Cubic LiSrIn3P4 from first principles

This crystal was derived from NaSrIn3P4 (P-43m; itself a randomly generated crystal) by replacing Na by Li.

How was it computed?
PBEsol: plane-wave DFT (VASP), gave the structure
G0W0@PBE: many-body GW (VASP), at the PBEsol geometry
MACE-MPA-0: machine-learned potential, relaxed for itself

Computing times, on virtual CPUs of a shared server
Method | k-points | One run
PBEsol (VASP) | 4×4×4 | 57 s on 1 CPU
G0W0@PBE (VASP) | 2×2×2 | 12 min on 8 CPUs
MACE-MPA-0 | n/a | under 1 s on 1 CPU
One run is the wall time to compute the 9-atom cell from scratch, at fixed geometry with those k-points, plus any analysis of its bands, orbitals and charges, which differs between methods.

The G0W0@PBE gap is rough, as its k-mesh is coarse. The formation energy's elemental references include orthorhombic P.

What does the calculation predict?
Property | Method and value
Band gap (eV) | PBEsol gives 0.41, G0W0@PBE gives 0.85
Formation energy (eV/atom) | PBEsol gives −0.392, MACE-MPA-0 gives −0.432
Volume per atom (Å³) | PBEsol gives 25.83, MACE-MPA-0 gives 26.76
Bulk modulus (GPa) | PBEsol gives 53, MACE-MPA-0 gives 53
Harmonic-mean electron mass (m_e) | PBEsol gives 0.053
Harmonic-mean hole mass (m_e) | PBEsol gives 0.17

In PBEsol the gap is direct; the valence edge is mainly P p; the conduction edge is mainly In s and P s.

What is known of its stability?
At 0 K, PBEsol finds no imaginary vibration at the zone centre.

Where are the atoms?
The crystal is cubic (P-43m). Its primitive cell in extended XYZ format, in Å:
9
Lattice="6.149 0 0 0 6.149 0 0 0 6.149" pbc="T T T"
Li 3.074 3.074 3.074
P 4.505 4.505 1.644
P 1.644 1.644 1.644
P 1.644 4.505 4.505
P 4.505 1.644 4.505
Sr 0 0 0
In 3.074 3.074 0
In 3.074 0 3.074
In 0 3.074 3.074

Sr has 4 P at 2.85 Å.